Relaxed structures from a DFT study of interstitial H near the interface of amorphous ZrO2 on amorphous SiO2

They can include metastable forms and reference structures, such as a clean host or a free molecule. Learned potentials proposed many of the starting structures, and made any amorphous part.

A periodic cell (HO150Si35Zr40, charge +1), relaxed in r2SCAN:
226
Lattice="11 0 0 0 11 0 0 0 24.5741" pbc="T T T"
O 7.038 3.647 0.136
Zr 8.061 7.35 0.103
Si 8.033 2.34 0.199
Zr 3.272 10.729 0.226
O 1.215 3.257 0.549
O 0.781 8.609 0.51
O 7.082 1.2 0.928
Zr 4.36 7.56 0.893
O 9.346 2.781 1.084
Zr 10.636 4.638 1.142
O 1.576 0.237 1.326
O 8.754 5.738 1.327
O 6.274 8.01 1.286
Zr 10.788 10.254 1.282
O 9.039 8.656 1.472
Zr 7.297 10.052 1.53
O 3.966 0.841 1.866
O 3.371 9.206 1.914
O 9.11 0.125 2.064
Zr 2.253 2.135 2.088
O 0.586 5.958 2.356
O 4.197 3.295 2.457
O 3.44 6.66 2.479
Zr 5.697 1.909 2.667
O 5.84 10.774 2.926
O 0.289 1.664 3.046
O 7.426 2.938 2.971
Zr 7.841 4.931 2.984
O 0.23 9.102 3.025
Zr 9.326 1.903 3.17
O 9.816 4.162 3.242
Zr 1.678 7.629 3.22
O 1.77 3.67 3.425
O 7.613 9.214 3.423
O 5.908 5.405 3.494
Zr 3.702 10.454 3.508
Zr 3.867 4.96 3.64
Zr 9.386 8.294 3.572
O 2.635 1.085 3.991
O 8.26 6.606 4.12
Zr 0.339 5.057 4.419
O 8.266 0.601 4.48
O 2.746 8.774 4.53
O 10.914 7.13 4.624
O 5.503 1.655 4.663
O 2.198 6.031 4.657
Zr 6.685 10.217 4.913
Zr 1.182 2.066 5.063
O 4.676 10.226 5.238
O 10.016 2.391 5.276
O 3.897 3.858 5.38
O 7.526 4.38 5.402
O 6.154 8.242 5.431
Zr 6.588 6.26 5.46
O 9.316 9.007 5.549
O 4.534 6.269 5.6
O 0.344 0.199 5.659
O 1.278 3.941 5.891
Zr 4.131 8.35 6.092
Zr 9.289 0.352 6.207
O 10.117 5.293 6.154
Zr 4.521 2.164 6.341
Zr 8.915 3.648 6.58
Zr 9.916 7.296 6.56
O 2.481 1.645 6.7
Zr 2.825 5.206 6.671
O 7.367 10.569 6.852
O 7.93 6.689 7.067
O 3.009 9.721 7.25
Zr 1.097 10.154 7.174
O 8.408 1.809 7.272
O 0.613 8.146 7.318
O 4.929 0.558 7.615
O 3.279 7.061 7.6
O 5.971 2.856 7.67
H 6.184 9.06 7.765
O 5.282 8.728 7.895
O 10.133 10.504 7.918
O 3.444 3.745 8.042
O 1.273 5.561 8.061
O 0.114 2.929 8.196
Zr 6.821 0.959 8.388
O 8.816 4.228 8.549
O 5.664 5.728 8.478
Zr 1.94 2.293 8.675
O 1.58 0.237 8.842
Zr 7.722 6.016 9.05
Zr 1.747 7.372 9.037
Zr 3.858 10.576 9.048
O 9.762 6.606 9.107
Zr 10.838 4.631 9.264
Zr 5.166 3.868 9.354
Zr 4.851 7.419 9.514
O 3.616 1.591 9.702
O 3.222 8.715 9.651
O 6.028 10.438 9.702
O 8.503 1.019 9.781
O 6.908 7.652 9.885
O 0.463 8.871 9.897
Zr 10.261 10.691 9.911
O 6.112 2.176 10.195
O 3.39 6.169 10.175
O 6.952 4.566 10.324
O 1.448 3.586 10.44
O 0.863 6.151 10.575
Zr 8.086 2.867 10.683
O 9.062 9.279 10.811
O 9.887 3.81 10.983
Zr 10.327 7.559 11.02
O 0.064 1.027 11.058
Zr 7.034 9.408 11.125
O 4.086 3.827 11.184
O 5.058 8.399 11.447
O 3.877 10.725 11.469
Zr 4.244 1.806 11.685
Zr 2.532 5.129 11.682
O 8.774 6.591 11.922
Zr 0.254 2.699 12.052
O 7.318 10.903 12.341
Si 4.144 9.398 12.366
O 2.402 2.037 12.571
O 8.114 2.368 12.576
O 0.363 7.583 12.688
O 5.602 1.745 13.096
O 7.178 8.203 13.113
O 2.862 8.754 13.114
Si 7.136 1.235 13.229
O 0.954 4.397 13.226
O 3.414 5.945 13.278
Si 8.274 6.999 13.389
O 5.163 9.785 13.604
O 0.279 1.889 13.899
Si 1.826 1.485 14.025
O 2.011 10.917 14.127
O 7.608 5.805 14.237
Si 0.007 7.541 14.254
O 9.394 7.716 14.322
Si 6.128 8.697 14.312
O 9.609 4.215 14.541
Si 2.228 9.383 14.486
Si 4.289 6.075 14.627
O 5.321 7.348 14.623
Si 0.204 4.601 14.701
O 7.538 0.934 14.758
O 5.024 4.635 14.828
O 0.826 8.742 14.941
O 0.406 6.175 14.995
O 2.736 2.204 15.123
Si 8.314 4.82 15.327
O 7.056 9.4 15.436
O 3.253 9.258 15.723
O 7.189 3.804 15.926
Si 7.694 10.844 15.922
O 3.496 6.321 16.036
O 0.662 3.86 16.061
Si 5.576 3.892 16.168
O 4.937 2.422 16.434
O 9.236 10.849 16.439
Si 3.388 1.988 16.587
O 8.897 5.672 16.569
O 0.322 1.392 17.05
O 3.126 0.488 17.083
O 6.852 0.281 17.223
Si 3.357 9.909 17.197
Si 0.899 2.907 17.346
O 5.051 4.756 17.455
Si 4.276 6.192 17.461
Si 10.026 0.601 17.648
O 2.502 2.896 17.596
O 5.496 7.242 17.65
O 4.823 9.746 17.775
Si 8.941 5.729 18.175
O 2.403 9.106 18.221
Si 6.174 10.352 18.338
O 9.157 1.733 18.446
O 3.22 6.543 18.636
O 0.179 3.393 18.717
O 10.3 6.453 18.653
O 7.056 9.051 18.732
O 8.729 4.265 18.806
O 7.758 6.58 18.781
O 10.384 10.508 18.791
Si 6.511 7.532 18.874
Si 9.677 3.054 19.242
Si 2.627 7.914 19.303
O 5.939 0.229 19.66
Si 10.688 7.175 20.042
O 1.221 7.59 19.951
O 5.865 7.205 20.32
Si 9.862 10.135 20.282
O 9.844 8.523 20.388
O 3.6 8.426 20.515
O 8.391 10.718 20.616
Si 6.978 0.457 20.864
O 9.605 2.881 20.864
O 7.158 2.044 21.027
O 10.48 6.109 21.259
Si 4.689 7.561 21.358
O 10.875 10.832 21.35
Si 8.308 2.832 21.837
O 3.934 6.24 21.916
O 7.751 4.295 22.248
O 6.283 10.895 22.206
O 5.394 8.422 22.565
Si 0.386 0.285 22.802
O 0.949 1.824 22.798
Si 10.685 6.538 22.808
O 1.046 7.475 22.752
O 2.566 4.066 22.947
O 5.167 4.172 22.944
Si 3.84 5.101 23.081
Si 6.12 9.704 23.249
O 1.683 10.24 23.151
O 8.543 2.037 23.252
O 9.437 7.414 23.303
Si 6.652 4.585 23.414
Si 1.944 2.764 23.693
Si 1.591 8.625 23.706
O 10.835 5.322 23.877
O 6.715 6.119 23.851
O 3.176 8.59 24.047
O 7.516 9.348 24.006
O 10.386 10.974 24.01
O 3.07 1.754 24.29
O 3.853 5.881 24.495
O 5.247 10.225 24.533

A periodic cell (HO150Si35Zr40, charge +1), relaxed in r2SCAN:
226
Lattice="11 0 0 0 11 0 0 0 24.5741" pbc="T T T"
Si 8.003 2.389 0.208
O 7.062 3.762 0.203
Zr 3.239 10.741 0.28
O 0.714 8.641 0.44
O 1.196 3.266 0.553
O 7.04 1.267 0.935
Zr 4.335 7.588 0.938
O 9.313 2.839 1.086
Zr 10.686 4.706 1.105
O 8.818 5.808 1.141
O 1.525 0.26 1.34
O 6.255 8.038 1.268
Zr 10.744 10.262 1.251
O 9.014 8.695 1.42
Zr 7.272 10.095 1.533
O 3.938 0.838 1.916
O 9.083 0.174 2.04
O 3.335 9.226 1.977
Zr 2.229 2.146 2.111
O 4.154 3.296 2.442
O 0.556 6.014 2.364
O 3.425 6.695 2.532
Zr 5.665 1.932 2.723
Zr 7.804 4.941 2.663
O 7.401 2.98 3.022
O 0.191 9.103 2.994
O 5.853 10.807 2.962
O 0.27 1.744 3.076
Zr 9.3 1.95 3.175
O 9.746 4.237 3.174
Zr 1.702 7.697 3.308
O 1.772 3.743 3.405
O 5.888 5.353 3.422
O 7.613 9.2 3.39
Zr 9.37 8.25 3.519
Zr 3.77 4.945 3.63
Zr 3.69 10.477 3.586
O 8.216 6.509 3.919
O 2.592 1.106 4.022
Zr 0.255 5.104 4.406
O 8.273 0.616 4.473
O 10.901 7.173 4.64
O 2.707 8.843 4.614
O 5.42 1.72 4.695
O 2.14 6.05 4.676
Zr 6.732 10.177 4.933
Zr 1.144 2.112 5.083
O 9.962 2.476 5.268
Zr 6.532 6.217 5.255
O 4.732 10.206 5.258
O 3.825 3.883 5.379
O 6.231 8.225 5.504
O 9.254 8.97 5.494
O 4.514 6.305 5.557
O 0.31 0.267 5.676
O 7.333 4.463 5.775
O 1.187 3.991 5.878
O 9.998 5.405 6.14
Zr 9.271 0.436 6.225
Zr 4.229 8.394 6.253
Zr 4.495 2.228 6.418
Zr 9.983 7.402 6.586
O 2.441 1.674 6.742
Zr 8.89 3.719 6.664
Zr 2.776 5.23 6.664
O 7.397 10.648 6.827
O 7.897 6.966 7.191
Zr 1.089 10.227 7.19
H 7.4 7.8 7.291
O 0.674 8.192 7.311
O 2.996 9.803 7.304
O 8.446 1.865 7.353
O 4.948 0.58 7.587
O 3.284 7.022 7.622
O 5.967 2.867 7.738
O 10.05 10.398 7.872
O 3.462 3.77 8.048
O 1.23 5.584 8.04
O 5.203 8.755 7.99
O 0.098 2.989 8.202
Zr 6.819 0.967 8.376
O 8.81 4.346 8.585
Zr 1.916 2.305 8.712
O 5.786 5.738 8.664
O 1.295 0.326 8.871
Zr 1.779 7.375 9.056
Zr 3.994 10.504 9.064
O 9.8 6.648 9.184
Zr 10.845 4.659 9.307
Zr 5.191 3.905 9.398
Zr 7.787 6.016 9.432
Zr 4.894 7.479 9.487
O 3.563 1.507 9.691
O 3.188 8.735 9.708
O 6.041 10.501 9.723
O 8.476 0.958 9.813
O 6.952 7.759 9.889
O 0.48 8.874 9.913
Zr 10.284 10.722 9.878
O 6.09 2.178 10.246
O 3.393 6.201 10.192
O 1.439 3.594 10.465
O 6.988 4.51 10.518
O 0.886 6.147 10.561
Zr 8.085 2.774 10.796
O 9.124 9.312 10.886
O 9.86 3.791 11.015
Zr 10.388 7.604 11.044
O 10.939 1.048 11.145
Zr 7.084 9.472 11.119
O 4.059 3.827 11.176
O 5.104 8.443 11.438
O 3.929 10.737 11.517
Zr 4.247 1.8 11.674
Zr 2.55 5.186 11.694
O 8.692 6.55 11.721
Zr 0.273 2.718 12.094
Si 4.185 9.398 12.389
O 7.286 10.909 12.418
O 2.399 2.023 12.571
O 8.073 2.361 12.691
O 0.499 7.371 12.673
O 5.549 1.741 13.146
O 7.181 8.157 13.063
O 2.867 8.764 13.083
Si 8.254 6.919 13.239
Si 7.076 1.229 13.319
O 0.973 4.408 13.291
O 3.469 5.968 13.293
O 5.178 9.73 13.664
O 0.305 1.907 13.944
Si 1.849 1.487 14.041
O 7.643 5.708 14.099
O 9.427 7.63 14.103
Si 0.043 7.461 14.208
O 2.024 10.918 14.151
Si 6.191 8.655 14.317
Si 2.21 9.37 14.452
O 9.646 4.194 14.633
Si 4.334 6.061 14.65
O 5.413 7.299 14.682
O 7.474 0.93 14.843
Si 0.24 4.584 14.772
O 5.036 4.604 14.842
O 0.783 8.738 14.844
O 2.775 2.206 15.128
O 0.395 6.167 15.086
Si 8.312 4.833 15.308
O 7.161 9.355 15.411
O 3.213 9.189 15.697
O 7.209 3.812 15.931
Si 7.764 10.8 15.939
O 0.715 3.857 16.134
O 3.53 6.307 16.054
Si 5.597 3.864 16.178
O 4.99 2.379 16.436
O 9.328 10.86 16.38
O 8.779 5.807 16.519
Si 3.437 1.954 16.581
O 3.169 0.445 17.043
O 0.391 1.369 17.08
Si 3.409 9.868 17.144
O 7.006 0.177 17.305
Si 0.968 2.878 17.397
O 5.051 4.709 17.469
Si 4.273 6.143 17.494
Si 10.07 0.591 17.635
O 2.573 2.85 17.622
O 4.915 9.714 17.62
O 5.484 7.185 17.752
Si 8.935 5.762 18.125
O 2.493 9.09 18.213
O 9.207 1.725 18.437
Si 6.203 10.278 18.352
O 3.187 6.486 18.647
O 10.282 6.519 18.59
O 8.829 4.253 18.657
O 0.259 3.342 18.783
O 7.023 8.974 18.849
O 10.366 10.48 18.779
O 7.751 6.497 18.877
Si 6.502 7.449 18.974
Si 9.718 3.053 19.222
Si 2.642 7.89 19.291
O 5.902 0.19 19.642
O 1.205 7.647 19.901
Si 10.679 7.208 19.997
Si 9.838 10.148 20.277
O 5.867 7.11 20.421
O 9.821 8.535 20.395
O 3.618 8.388 20.505
O 8.366 10.74 20.611
Si 6.94 0.469 20.842
O 9.552 2.931 20.845
O 7.12 2.061 20.989
O 10.514 6.119 21.203
O 10.857 10.858 21.334
Si 4.674 7.548 21.405
Si 8.252 2.86 21.814
O 3.898 6.258 21.995
O 7.703 4.32 22.242
O 6.232 10.941 22.192
O 5.357 8.468 22.579
Si 10.731 6.56 22.748
O 1.076 7.518 22.689
Si 0.384 0.31 22.782
O 0.954 1.847 22.783
O 2.565 4.073 22.982
O 5.156 4.186 23.01
Si 3.825 5.111 23.148
O 1.685 10.273 23.132
O 8.466 2.084 23.248
O 9.464 7.428 23.225
Si 6.073 9.763 23.249
Si 6.642 4.642 23.431
Si 1.935 2.767 23.709
Si 1.581 8.66 23.676
O 10.918 5.365 23.828
O 6.697 6.186 23.821
O 10.373 0.02 23.984
O 7.49 9.422 23.977
O 3.15 8.615 24.091
O 3.051 1.759 24.326
O 5.222 10.272 24.548
O 3.842 5.886 24.566
Zr 8.069 7.447 24.566

A periodic cell (HO150Si35Zr40, charge +2, net moment 1 μB), relaxed in r2SCAN:
226
Lattice="11 0 0 0 11 0 0 0 24.5741" pbc="T T T"
O 7.022 3.681 0.112
Zr 8.022 7.351 0.093
Si 7.993 2.367 0.192
Zr 3.265 10.764 0.216
O 0.743 8.7 0.535
O 1.202 3.277 0.612
O 7.036 1.238 0.929
Zr 4.312 7.58 0.884
O 9.295 2.787 1.111
Zr 10.568 4.634 1.139
O 6.224 8.008 1.227
O 1.587 0.275 1.3
Zr 10.763 10.354 1.338
O 9.019 8.721 1.395
Zr 7.228 10.071 1.447
O 8.711 5.85 1.508
O 3.941 0.872 1.907
O 3.343 9.227 1.937
O 8.995 0.11 2.101
Zr 2.205 2.103 2.125
O 0.619 5.848 2.349
O 4.11 3.363 2.542
O 3.43 6.677 2.507
Zr 5.632 1.961 2.711
O 5.823 10.785 2.941
O 0.173 1.493 3.001
O 7.365 2.997 3.029
O 0.189 9.12 3.018
Zr 9.228 1.879 3.173
Zr 7.861 4.983 3.192
O 9.79 4.11 3.279
Zr 1.673 7.668 3.268
O 7.482 9.053 3.289
Zr 9.325 8.256 3.42
Zr 3.703 10.432 3.533
O 1.587 3.479 3.634
Zr 3.95 5.063 3.716
O 5.941 5.468 3.702
O 2.514 0.969 3.984
Zr 0.32 5.025 4.37
O 8.336 6.619 4.372
O 8.125 0.562 4.506
O 10.911 7.128 4.483
O 2.746 8.755 4.572
O 5.327 1.72 4.658
O 2.178 5.976 4.685
Zr 6.692 10.068 4.799
Zr 1.102 1.885 5.092
O 9.991 2.263 5.281
O 4.709 10.191 5.261
O 3.851 3.904 5.424
O 9.205 9.085 5.36
O 7.612 4.388 5.545
O 6.197 8.184 5.571
O 4.481 6.33 5.662
O 0.298 0.062 5.777
Zr 6.554 6.193 5.775
O 1.266 3.865 5.931
O 10.176 5.27 6.112
Zr 9.255 0.243 6.167
Zr 4.167 8.415 6.245
Zr 9.866 7.308 6.319
Zr 4.474 2.201 6.418
O 2.444 1.62 6.71
Zr 9.028 3.571 6.682
Zr 2.844 5.244 6.708
O 7.264 10.457 6.905
O 8.071 6.795 7.147
O 8.311 1.731 7.204
O 0.522 8.035 7.221
H 7.03 9.613 7.332
Zr 0.893 10.07 7.406
O 2.845 9.742 7.466
O 4.944 0.589 7.648
O 3.266 7.053 7.638
O 5.933 2.944 7.705
O 0.078 3.108 7.948
O 9.816 10.297 7.892
O 3.441 3.711 8.038
O 5.177 8.801 8.01
O 1.295 5.532 8.089
O 5.847 5.783 8.188
Zr 6.752 1.121 8.47
O 8.809 4.213 8.613
Zr 1.889 2.27 8.652
O 0.905 0.5 8.841
Zr 1.715 7.405 8.959
Zr 7.821 6.073 9.08
Zr 4.069 10.371 9.113
Zr 10.853 4.651 9.324
O 9.842 6.523 9.319
Zr 5.111 4.052 9.381
Zr 4.927 7.384 9.45
O 3.405 1.325 9.647
O 0.467 8.945 9.699
O 8.49 1.231 9.792
O 3.224 8.539 9.792
O 6.126 10.5 9.763
O 6.978 7.668 9.89
Zr 10.095 10.85 9.898
O 3.781 5.814 10.056
O 6.02 2.259 10.18
O 1.38 3.516 10.372
O 6.873 4.705 10.354
O 1.076 6.237 10.607
Zr 8.005 3.01 10.785
O 9.088 9.296 10.816
O 9.874 3.793 11.029
Zr 10.426 7.675 11.046
O 4.011 3.668 11.178
Zr 7.07 9.378 11.207
O 10.873 0.916 11.313
O 5.137 8.322 11.434
O 3.914 10.592 11.429
Zr 4.192 1.684 11.613
Zr 2.613 5.085 11.661
O 8.937 6.647 11.996
Zr 0.244 2.649 12.102
O 7.43 10.942 12.323
Si 4.205 9.297 12.362
O 2.367 1.93 12.525
O 7.937 2.474 12.648
O 0.41 7.783 12.719
O 5.506 1.6 13.053
Si 7.073 1.218 13.243
O 1.061 4.369 13.176
O 3.521 5.938 13.185
O 7.28 8.207 13.164
O 2.947 8.696 13.167
Si 8.399 7.027 13.459
O 5.269 9.743 13.54
Si 1.857 1.447 14.032
O 0.321 1.913 13.966
O 2.017 10.875 14.129
O 7.718 5.825 14.283
Si 0.091 7.586 14.29
Si 6.192 8.679 14.341
O 9.684 4.182 14.437
O 9.483 7.758 14.419
Si 2.321 9.365 14.526
Si 0.276 4.581 14.645
Si 4.348 6.055 14.575
O 5.383 7.325 14.614
O 7.46 0.923 14.774
O 5.079 4.617 14.778
O 0.486 6.157 14.888
O 2.806 2.189 15.078
O 0.961 8.694 15.058
Si 8.415 4.762 15.306
O 7.071 9.399 15.485
O 3.403 9.306 15.715
O 7.237 3.804 15.907
O 3.481 6.297 15.936
O 0.715 3.875 16.023
Si 7.695 10.861 15.955
Si 5.619 3.907 16.145
O 4.963 2.448 16.443
O 9.247 10.916 16.433
Si 3.409 2.007 16.572
O 9.119 5.487 16.563
O 3.09 0.514 17.066
O 0.33 1.437 17.07
Si 3.374 9.943 17.203
O 6.886 0.286 17.276
Si 0.915 2.952 17.335
O 5.083 4.821 17.392
Si 4.197 6.195 17.401
O 2.522 2.932 17.567
Si 10.021 0.665 17.66
O 5.292 7.354 17.678
O 4.803 9.852 17.856
Si 8.933 5.741 18.143
O 2.391 9.075 18.142
O 9.16 1.82 18.437
O 7.611 6.564 18.394
Si 6.18 10.385 18.397
O 3.069 6.462 18.534
O 0.177 3.48 18.685
O 10.196 6.58 18.679
Si 6.436 7.527 18.809
O 7.007 9.044 18.783
O 10.352 10.575 18.817
O 8.726 4.356 18.936
Si 2.594 7.874 19.221
Si 9.693 3.121 19.259
O 5.94 0.282 19.699
O 1.203 7.636 19.944
Si 10.665 7.243 20.064
O 5.916 7.108 20.294
Si 9.849 10.202 20.314
O 3.647 8.355 20.377
O 9.846 8.594 20.45
O 8.372 10.761 20.651
Si 6.971 0.518 20.899
O 9.645 2.893 20.88
O 7.169 2.102 21.039
O 10.473 6.154 21.266
Si 4.708 7.532 21.284
O 10.849 10.913 21.384
Si 8.337 2.868 21.839
O 3.925 6.254 21.902
O 7.775 4.331 22.24
O 6.263 10.969 22.242
O 5.36 8.469 22.471
Si 0.362 0.345 22.838
O 0.933 1.879 22.849
Si 10.657 6.566 22.819
O 1.022 7.493 22.805
O 5.157 4.188 22.915
O 2.544 4.106 22.986
Si 3.836 5.123 23.071
Si 6.085 9.717 23.207
O 1.657 10.289 23.164
O 8.549 2.07 23.26
O 9.409 7.439 23.311
Si 6.645 4.601 23.378
Si 1.937 2.805 23.738
Si 1.548 8.677 23.731
O 6.708 6.136 23.809
O 10.755 5.335 23.891
O 7.476 9.341 23.965
O 10.371 0.044 24.059
O 3.141 8.634 24.058
O 3.074 1.796 24.319
O 3.86 5.906 24.486
O 5.238 10.225 24.53

A periodic cell (HO150Si35Zr40, net moment 1 μB), relaxed in r2SCAN:
226
Lattice="11 0 0 0 11 0 0 0 24.5741" pbc="T T T"
O 7.03 3.628 0.101
Zr 8.058 7.336 0.11
Si 8.03 2.327 0.183
Zr 3.267 10.721 0.23
O 1.218 3.254 0.546
O 0.763 8.606 0.483
O 7.086 1.185 0.913
Zr 4.344 7.561 0.908
O 9.339 2.767 1.062
Zr 10.62 4.622 1.145
O 1.563 0.237 1.31
O 8.737 5.731 1.329
O 6.265 7.999 1.269
Zr 10.788 10.24 1.275
O 9.036 8.649 1.466
Zr 7.302 10.044 1.532
O 3.965 0.836 1.857
O 3.385 9.219 1.897
O 9.117 0.117 2.065
Zr 2.27 2.136 2.093
O 0.588 5.938 2.334
O 4.234 3.29 2.432
O 3.431 6.661 2.489
Zr 5.705 1.895 2.659
O 5.838 10.762 2.915
O 0.286 1.732 3.015
O 7.422 2.936 2.953
Zr 7.856 4.929 3.015
O 0.235 9.091 3.018
Zr 9.317 1.908 3.171
O 9.806 4.14 3.227
Zr 1.655 7.587 3.264
O 1.873 3.709 3.41
O 7.604 9.199 3.415
O 5.913 5.418 3.5
Zr 3.684 10.459 3.515
Zr 3.877 4.944 3.634
Zr 9.39 8.3 3.582
O 2.603 1.073 3.969
O 8.267 6.613 4.137
Zr 0.411 4.991 4.397
O 8.246 0.586 4.466
O 2.748 8.78 4.528
O 10.898 7.12 4.625
O 5.495 1.643 4.653
O 2.239 6.037 4.685
Zr 6.681 10.218 4.904
Zr 1.133 2.127 5.034
O 4.672 10.233 5.239
O 9.939 2.328 5.299
O 3.969 3.887 5.387
O 7.525 4.381 5.391
O 6.163 8.254 5.439
Zr 6.59 6.27 5.466
O 4.554 6.301 5.632
O 9.309 9.008 5.55
O 0.332 0.203 5.655
O 1.383 3.945 5.963
Zr 4.134 8.364 6.095
Zr 9.279 0.363 6.202
O 10.139 5.25 6.166
Zr 4.524 2.171 6.335
Zr 9.935 7.269 6.524
Zr 8.908 3.651 6.58
O 2.513 1.656 6.698
Zr 2.848 5.224 6.675
O 7.35 10.575 6.853
O 7.947 6.671 7.069
Zr 1.079 10.164 7.16
O 8.402 1.809 7.301
O 0.602 8.146 7.319
O 2.997 9.733 7.251
O 4.93 0.566 7.622
O 3.284 7.092 7.625
O 5.979 2.858 7.684
H 6.179 9.096 7.757
O 5.284 8.747 7.894
O 10.127 10.516 7.922
O 3.469 3.768 8.057
O 1.282 5.573 8.092
O 0.101 2.928 8.222
Zr 6.819 0.959 8.388
O 5.665 5.739 8.486
Zr 1.954 2.314 8.61
O 8.811 4.227 8.564
O 1.571 0.252 8.832
Zr 1.745 7.387 9.041
Zr 3.83 10.593 9.036
Zr 7.724 6.016 9.051
O 9.758 6.597 9.148
Zr 10.841 4.639 9.271
Zr 5.169 3.876 9.355
Zr 4.85 7.436 9.507
O 3.595 1.603 9.7
O 3.221 8.734 9.667
O 6.024 10.443 9.711
O 8.497 1.017 9.802
O 6.908 7.657 9.89
O 0.458 8.881 9.907
Zr 10.261 10.699 9.911
O 6.101 2.18 10.216
O 3.397 6.188 10.189
O 6.955 4.572 10.334
O 1.45 3.602 10.453
O 0.869 6.168 10.595
Zr 8.086 2.872 10.681
O 9.06 9.286 10.815
O 9.887 3.811 10.998
Zr 10.324 7.566 11.023
O 0.052 1.01 11.097
Zr 7.032 9.418 11.116
O 4.087 3.839 11.189
O 5.059 8.409 11.456
O 3.873 10.738 11.479
Zr 4.248 1.815 11.672
Zr 2.531 5.14 11.673
O 8.777 6.596 11.941
Zr 0.269 2.704 12.039
Si 4.139 9.408 12.364
O 7.306 10.897 12.363
O 2.409 2.04 12.576
O 8.094 2.374 12.579
O 0.351 7.595 12.704
O 5.587 1.744 13.109
O 7.171 8.205 13.121
O 2.85 8.766 13.109
Si 7.122 1.24 13.232
O 0.95 4.407 13.234
O 3.41 5.952 13.289
Si 8.269 7.006 13.4
O 5.145 9.785 13.618
O 0.284 1.911 13.906
Si 1.826 1.493 14.024
O 1.993 10.923 14.142
O 7.602 5.806 14.244
Si 10.996 7.544 14.265
O 9.383 7.719 14.345
Si 6.121 8.701 14.313
Si 2.215 9.387 14.481
O 9.606 4.215 14.562
Si 4.287 6.077 14.631
O 5.32 7.35 14.639
Si 0.203 4.601 14.703
O 7.528 0.946 14.766
O 5.023 4.636 14.837
O 0.394 6.177 15.008
O 0.82 8.742 14.954
O 2.741 2.2 15.128
Si 8.31 4.826 15.334
O 7.051 9.406 15.437
O 3.244 9.256 15.717
O 7.189 3.808 15.938
Si 7.695 10.847 15.918
O 3.497 6.318 16.046
O 0.669 3.866 16.067
Si 5.575 3.89 16.172
O 4.944 2.416 16.437
O 9.243 10.848 16.424
Si 3.394 1.983 16.587
O 8.882 5.689 16.576
O 0.331 1.389 17.042
O 3.137 0.483 17.091
O 6.872 0.272 17.237
Si 3.363 9.903 17.188
Si 0.906 2.904 17.342
O 5.044 4.742 17.464
Si 4.278 6.184 17.467
Si 10.033 0.597 17.634
O 2.509 2.89 17.598
O 5.507 7.222 17.657
O 4.839 9.731 17.741
Si 8.945 5.729 18.18
O 2.416 9.105 18.221
Si 6.178 10.336 18.334
O 9.164 1.731 18.429
O 3.223 6.54 18.641
O 0.189 3.383 18.717
O 10.306 6.452 18.65
O 7.053 9.035 18.741
O 8.74 4.258 18.795
O 7.767 6.57 18.81
O 10.391 10.506 18.778
Si 6.512 7.515 18.887
Si 9.683 3.045 19.234
Si 2.631 7.913 19.305
O 5.925 0.207 19.657
O 1.222 7.592 19.945
Si 10.69 7.173 20.043
O 5.854 7.184 20.324
Si 9.866 10.137 20.271
O 9.847 8.525 20.378
O 3.604 8.427 20.513
O 8.39 10.716 20.587
Si 6.975 0.447 20.852
O 9.605 2.867 20.853
O 7.157 2.035 20.998
O 10.474 6.108 21.254
O 10.871 10.84 21.339
Si 4.683 7.557 21.365
Si 8.303 2.819 21.822
O 3.917 6.244 21.919
O 7.745 4.282 22.218
O 6.296 10.888 22.198
O 5.397 8.424 22.554
O 1.041 7.466 22.738
Si 0.385 0.282 22.798
O 0.947 1.821 22.793
Si 10.678 6.53 22.81
O 2.563 4.062 22.943
O 5.163 4.175 22.917
Si 3.834 5.099 23.083
O 1.68 10.232 23.129
O 8.535 2.019 23.23
Si 6.124 9.702 23.249
O 9.43 7.41 23.297
Si 6.652 4.578 23.391
Si 1.942 2.759 23.696
Si 1.587 8.619 23.691
O 6.726 6.111 23.821
O 10.824 5.309 23.865
O 3.169 8.578 24.037
O 7.516 9.341 24.003
O 10.38 10.966 23.997
O 3.074 1.747 24.275
O 3.86 5.873 24.497
O 5.242 10.23 24.515
